Relaxed surfaces of CoAuPd6S4Se4 (P-4)

Miller indices refer to the conventional cell with roughly a = 6.6 Å, c = 6.8 Å. A slab's termination, or an adsorbate's site, needn't be the most stable one. Unless it was free, the lattice is the bulk crystal's, which may come from another functional.

A (100) slab (2 Au, 2 Co, 12 Pd, 8 S and 8 Se atoms, net moment 0.9 μB), relaxed in PBEsol with the first 11 atoms held:
32
Lattice="6.5237 0 0 0 6.7621 0 0 0 27.1304" pbc="T T F"
Co 0 0 11.596
Pd 3.262 1.582 11.596
Au 0 3.381 11.596
S 1.871 0.13 12.803
Se 2.068 3.199 12.919
Pd 3.426 5.187 13.242
S 5.317 6.632 13.467
Se 5.2 3.563 13.664
Pd 1.646 1.575 14.694
Pd 0 5.18 14.858
Pd 4.878 1.575 15.022
Se 5.997 3.045 7.127
Pd 1 1.406 8.298
Pd 0.077 5.095 8.325
Pd 4.9 1.487 8.616
Se 1.4 3.488 9.498
S 1.151 6.505 9.787
Pd 3.108 5.193 10.004
Se 4.461 3.214 10.253
S 4.66 0.094 10.444
Se 1.343 3.508 16.05
S 1.252 6.623 16.138
Pd 3.104 5.153 16.402
S 4.532 0.176 16.917
Se 4.542 3.208 16.905
Co 6.511 6.499 17.889
Au 0.128 3.775 18.193
Pd 3.212 1.667 18.279
Pd 3.231 5.701 19.134
S 1.486 0.393 19.25
S 5.479 5.377 19.496
Se 2.2 3.528 19.581

A (110) slab (6 Au, 6 Co, 36 Pd, 24 S and 24 Se atoms), relaxed in PBEsol with the first 36 atoms held:
96
Lattice="6.7621 0 0 0 18.4519 0 0 0 27.6186" pbc="T T F"
Pd 5.187 7.967 11.253
Pd 5.187 17.193 11.253
Se 3.563 2.215 11.753
S 6.632 2.437 11.81
Se 3.563 11.441 11.753
S 6.632 11.662 11.81
Co 0 4.613 12.279
Au 3.381 4.613 12.279
Co 0 13.839 12.279
Au 3.381 13.839 12.279
S 6.632 6.789 12.749
S 6.632 16.015 12.749
Se 3.563 7.011 12.806
Se 3.563 16.237 12.806
Pd 5.187 1.259 13.306
Pd 5.187 10.485 13.306
Pd 1.575 8.199 13.538
Pd 1.575 17.425 13.538
Se 3.199 0.526 14.494
S 0.13 4.144 14.456
Se 3.199 9.752 14.494
S 0.13 13.37 14.456
Pd 1.582 2.306 14.586
Pd 5.18 6.919 14.586
Pd 1.582 11.532 14.586
Pd 5.18 16.145 14.586
S 0.13 0.469 14.716
Se 3.199 4.087 14.677
S 0.13 9.695 14.716
Se 3.199 13.312 14.677
Pd 1.575 5.64 15.634
Pd 1.575 14.866 15.634
Pd 5.187 3.354 15.866
Pd 5.187 12.58 15.866
Se 3.563 6.828 16.366
Se 3.563 16.054 16.366
Se 4.504 7.153 6.681
Se 4.504 16.379 6.681
Au 3.758 0.134 7.392
Au 3.758 9.36 7.392
S 6.573 7.584 7.473
S 6.573 16.81 7.473
Se 3.628 2.498 7.925
Se 3.628 11.724 7.925
S 0.034 2.071 8.196
S 0.034 11.297 8.196
Co 6.092 0.117 8.552
Co 6.092 9.343 8.552
Pd 5.328 6.077 8.788
Pd 5.328 15.303 8.788
Pd 1.671 3.398 9.035
Pd 1.671 12.624 9.035
Se 3.333 5.094 9.807
Se 3.333 14.32 9.807
Pd 5.188 2.293 9.855
Pd 5.188 11.519 9.855
Pd 1.718 6.867 9.982
Se 3.246 8.751 9.983
Pd 1.718 16.093 9.982
Se 3.246 17.977 9.983
S 0.234 5.047 10.124
S 0.234 14.273 10.124
S 0.294 8.657 10.23
S 0.294 17.883 10.23
Pd 1.631 1.004 11.147
Pd 1.631 10.23 11.147
S 6.64 6.994 16.366
S 6.64 16.22 16.366
Co 6.598 9.145 16.825
Co 6.598 18.371 16.825
Au 3.696 0.083 16.972
Au 3.696 9.309 16.972
S 6.749 2.03 17.075
S 6.749 11.256 17.075
Se 3.762 2.747 17.833
Se 3.762 11.973 17.833
Pd 5.218 5.888 17.869
Pd 5.218 15.114 17.869
Pd 1.735 1.423 18.477
Pd 1.914 4.311 18.468
Pd 1.735 10.649 18.477
Pd 1.914 13.536 18.468
Pd 6.044 3.356 18.708
Pd 6.044 12.582 18.708
S 0.23 8.876 18.926
S 0.23 18.102 18.926
Pd 1.734 7.148 19.311
Pd 1.734 16.373 19.311
S 0.114 5.422 19.506
Se 3.401 8.924 19.457
S 0.114 14.648 19.506
Se 3.401 18.15 19.457
Se 3.635 5.592 19.75
Se 3.635 14.818 19.75
Pd 5.403 7.537 19.908
Pd 5.403 16.763 19.908

A (001) slab (4 Au, 4 Co, 24 Pd, 16 S and 16 Se atoms), relaxed in PBEsol with the first 22 atoms held:
64
Lattice="6.5237 0 0 0 13.0475 0 0 0 27.6224" pbc="T T F"
Pd 3.262 0 12.103
Pd 4.878 3.098 12.096
Pd 1.646 3.426 12.096
Pd 3.262 6.524 12.103
Pd 4.878 9.622 12.096
Pd 1.646 9.95 12.096
Se 4.456 1.323 13.72
Se 2.068 5.2 13.72
Se 4.456 7.847 13.72
Se 2.068 11.724 13.72
Au 0 0 13.902
Au 0 6.524 13.902
Se 1.323 2.068 14.084
Se 5.2 4.456 14.084
Se 1.323 8.592 14.084
Se 5.2 10.98 14.084
Pd 3.098 1.646 15.709
Pd 0 3.262 15.701
Pd 3.426 4.878 15.709
Pd 3.098 8.17 15.709
Pd 0 9.786 15.701
Pd 3.426 11.402 15.709
Se 1.393 1.94 7.319
Se 5.13 4.583 7.319
Se 1.393 8.464 7.319
Se 5.13 11.107 7.319
Au 0 0 7.673
Au 0 6.524 7.673
Pd 0 3.262 8.843
Pd 0 9.786 8.843
Pd 3.081 1.68 9.021
Pd 3.443 4.844 9.021
Pd 3.081 8.204 9.021
Pd 3.443 11.367 9.021
S 1.178 1.915 10.326
S 5.345 4.609 10.326
S 1.179 8.438 10.326
S 5.345 11.133 10.326
Co 0 0 10.372
Co 0 6.524 10.372
S 4.648 1.225 10.653
S 1.876 5.299 10.653
S 4.648 7.749 10.653
S 1.876 11.823 10.653
S 1.225 1.785 17.117
S 5.298 4.739 17.117
S 1.225 8.308 17.117
S 5.298 11.263 17.117
Co 0 0 17.18
Co 0 6.524 17.18
S 4.89 1.407 17.282
S 1.634 5.116 17.282
S 4.89 7.931 17.282
S 1.634 11.64 17.282
Pd 3.262 0 18.177
Pd 3.262 6.524 18.177
Pd 1.891 3.265 18.735
Pd 4.633 3.259 18.735
Pd 1.891 9.788 18.735
Pd 4.633 9.783 18.735
Se 3.245 1.686 19.98
Se 3.279 4.837 19.98
Se 3.245 8.21 19.98
Se 3.279 11.361 19.98

A (120) slab (4 Au, 4 Co, 24 Pd, 16 S and 16 Se atoms, net moment 2.1 μB), relaxed in PBEsol with the first 29 atoms held:
64
Lattice="6.7621 0 0 0 14.5875 0 0 0 25.374" pbc="T T F"
Pd 5.187 2.978 10.633
S 0.13 6.078 10.812
Se 3.199 6.094 11.04
S 6.632 13.883 11.273
Se 3.563 14.112 11.257
Pd 1.582 4.376 11.516
Pd 1.575 7.87 11.456
Co 0 11.67 11.516
Au 3.381 11.67 11.516
Pd 1.575 0.883 11.576
Se 3.563 9.229 11.775
S 6.632 9.457 11.759
Se 3.199 2.659 11.992
S 0.13 2.675 12.221
Pd 5.187 5.775 12.399
Pd 5.18 0 12.975
Pd 5.187 8.813 13.551
S 0.13 11.913 13.729
Se 3.199 11.929 13.958
S 6.632 5.131 14.191
Se 3.563 5.359 14.175
Co 0 2.918 14.434
Au 3.381 2.918 14.434
Pd 1.582 10.211 14.434
Pd 1.575 13.705 14.374
Pd 1.575 6.718 14.494
Se 3.563 0.476 14.693
S 6.632 0.704 14.677
Se 3.199 8.494 14.91
Se 3.329 0.289 7.845
S 0.086 0.127 7.883
Pd 5.553 2.115 7.851
Se 3.724 8.205 8.126
Pd 5.621 12.298 8.281
S 0.06 7.903 8.428
Pd 1.609 1.938 8.547
Pd 1.652 13.093 8.509
Au 3.829 5.82 8.557
Se 3.651 3.363 8.671
Co 6.59 5.835 8.806
S 0.014 3.688 8.933
Pd 1.771 9.43 8.875
Se 3.407 11.423 8.984
S 0.465 11.332 9.484
Pd 5.154 14.581 9.547
Pd 5.231 8.733 9.97
S 0.166 8.464 14.885
Pd 5.207 11.629 15.395
Pd 5.209 5.978 15.955
Pd 5.152 14.528 16.409
S 0.437 3.272 16.468
Co 0.49 8.85 16.903
S 0.191 10.975 16.857
Se 3.394 3.17 16.959
Pd 1.75 5.16 17.071
Se 3.69 11.336 17.35
Pd 1.668 12.734 17.273
Pd 1.613 1.511 17.415
S 0.124 6.795 17.426
Au 3.226 8.937 17.389
Pd 5.592 2.255 17.614
Se 3.603 6.543 17.753
S 0.116 14.387 17.955
Se 3.29 14.395 18.065

A (111) slab (6 Au, 6 Co, 36 Pd, 24 S and 24 Se atoms), relaxed in PBEsol with the first 32 atoms held:
96
Lattice="9.396 0 0 -0.3371 16.0751 0 0 0 25.0129" pbc="T T F"
Pd 3.728 5.842 10.951
Pd 8.257 13.879 10.951
Se 1.645 6.91 11.51
Se 6.175 14.948 11.51
Au 7.3 1.181 11.842
S 3.661 2.693 11.808
Au 2.433 9.219 11.842
S 8.191 10.731 11.808
Pd 7.142 5.386 11.864
Pd 2.276 13.424 11.864
Pd 1.355 3.087 12.012
S 6.259 7.602 12.023
Pd 5.884 11.124 12.012
S 1.393 15.639 12.023
Se 8.35 3.342 12.38
Se 3.483 11.38 12.38
Pd 3.741 0.54 12.734
Pd 8.27 8.577 12.734
S 3.935 5.874 13.287
S 8.464 13.912 13.287
Pd 4.857 3.736 13.595
Se 8.605 6.345 13.57
Pd -0.009 11.774 13.595
Se 3.738 14.383 13.57
Se 5.733 1.46 13.721
Pd 1.583 5.848 13.709
Co 4.867 7.848 13.748
Se 0.867 9.497 13.721
Pd 6.112 13.886 13.709
Co 0 15.885 13.748
S 1.081 1.889 14.062
S 5.611 9.926 14.062
Se 2.053 1.467 7.581
Se 6.583 9.505 7.581
Pd 8.154 7.713 7.81
Pd 3.287 15.751 7.81
S 7.991 5.411 8.134
S 3.124 13.449 8.134
S 6.172 2.189 8.327
Au 2.958 3.612 8.31
S 1.305 10.227 8.327
Au 7.487 11.649 8.31
Se 3.449 6.036 8.47
Pd 1.966 8.011 8.482
Se 7.978 14.073 8.47
Pd 6.495 16.048 8.482
Pd 5.916 6.049 8.667
Pd 1.049 14.086 8.667
Pd 8.242 3.231 8.876
Pd 3.375 11.268 8.876
Se 8.627 1.034 9.717
Se 3.761 9.071 9.717
S 3.995 0.592 9.829
Se 0.896 4.101 9.812
S 8.524 8.63 9.829
Se 5.425 12.139 9.812
Pd 1.633 0.578 9.889
Pd -0.04 6.369 9.866
Pd 6.162 8.615 9.889
Pd 4.489 14.406 9.866
Co 4.837 2.584 9.959
Co -0.03 10.621 9.959
S 5.565 4.587 10.378
S 0.699 12.625 10.378
Pd 8.587 3.155 14.757
Pd 3.721 11.192 14.757
Se 6.497 4.272 15.243
Se 1.631 12.309 15.243
S 2.094 4.693 15.62
S 3.706 7.841 15.628
S 6.623 12.73 15.62
S 8.235 15.878 15.628
Pd 2.767 2.478 15.705
Au 7.35 6.531 15.746
Pd 7.296 10.516 15.705
Au 2.484 14.569 15.746
Pd 6.233 0.249 15.842
Pd 1.366 8.287 15.842
Co 0.262 5.029 16.549
Co 4.792 13.067 16.549
Se 3.914 0.534 16.603
Pd 3.911 5.716 16.606
Se 8.443 8.572 16.603
Pd 8.44 13.754 16.606
Pd 0.536 1.008 17.08
Pd 6.532 2.888 17.145
S 8.876 3.048 17.096
Pd 5.066 9.046 17.08
Pd 1.665 10.925 17.145
S 4.009 11.086 17.096
Se 4.208 3.426 17.497
S 1.002 6.695 17.518
Se 8.737 11.463 17.497
S 5.532 14.733 17.518
Se 5.818 6.82 17.676
Se 0.952 14.857 17.676

A (210) slab (4 Au, 4 Co, 24 Pd, 16 S and 16 Se atoms, net moment 0.8 μB), relaxed in PBEsol with the first 24 atoms held:
64
Lattice="6.7621 0 0 0 14.5875 0 0 0 25.749" pbc="T T F"
Se 3.563 7.495 10.707
Pd 5.187 11.757 10.927
Pd 1.575 13.998 11.43
Co 0 2.918 11.516
Au 3.381 2.918 11.516
Pd 1.582 10.211 11.516
Pd 1.575 6.424 11.603
Pd 5.187 8.666 12.106
Se 3.563 12.928 12.325
S 6.632 12.804 12.517
S 0.13 4.834 12.65
Se 3.199 5.026 12.774
Pd 5.18 0 12.975
Se 3.199 9.561 13.176
S 0.13 9.754 13.3
S 6.632 1.784 13.433
Se 3.563 1.66 13.625
Pd 5.187 5.922 13.845
Pd 1.575 8.163 14.347
Pd 1.582 4.376 14.434
Co 0 11.67 14.434
Au 3.381 11.67 14.434
Pd 1.575 0.589 14.52
Pd 5.187 2.831 15.023
Se 2.313 6.936 6.876
S 6.667 13.232 7.489
Se 3.337 13.407 7.48
S 0.151 7.035 7.624
Pd 5.051 11.668 8.18
Au 2.94 8.678 8.408
Pd 1.497 5.295 8.541
Pd 1.602 11.995 8.564
Pd 1.34 0.101 8.71
Co 0.301 8.644 8.949
Pd 5.149 14.254 9.016
Se 3.517 4.167 9.276
Pd 5.195 2.357 9.357
S 0.031 10.635 9.634
S 6.689 4.084 9.697
Se 3.273 10.705 9.744
Pd 5.143 5.808 10.05
Se 3.219 0.797 10.069
S 6.738 0.931 10.42
S 6.597 7.526 10.645
S 6.545 7.115 15.214
Se 3.562 7.088 15.319
S 6.618 13.743 15.394
Se 3.05 13.721 15.795
Pd 5.159 8.823 15.909
Se 3.233 3.727 16.2
S 0.074 3.911 16.206
S 0.027 10.46 16.241
Co 0.686 5.933 16.654
Se 3.642 10.556 16.707
Pd 4.916 0.327 16.772
Pd 5.606 12.274 16.897
Pd 1.478 2.377 17.209
Pd 1.662 9.222 17.308
Pd 1.212 14.149 17.3
Au 3.112 5.711 17.614
S 0.349 7.409 18.124
S 6.551 1.103 18.218
Se 3.051 0.848 18.343
Se 2.424 7.556 19.019
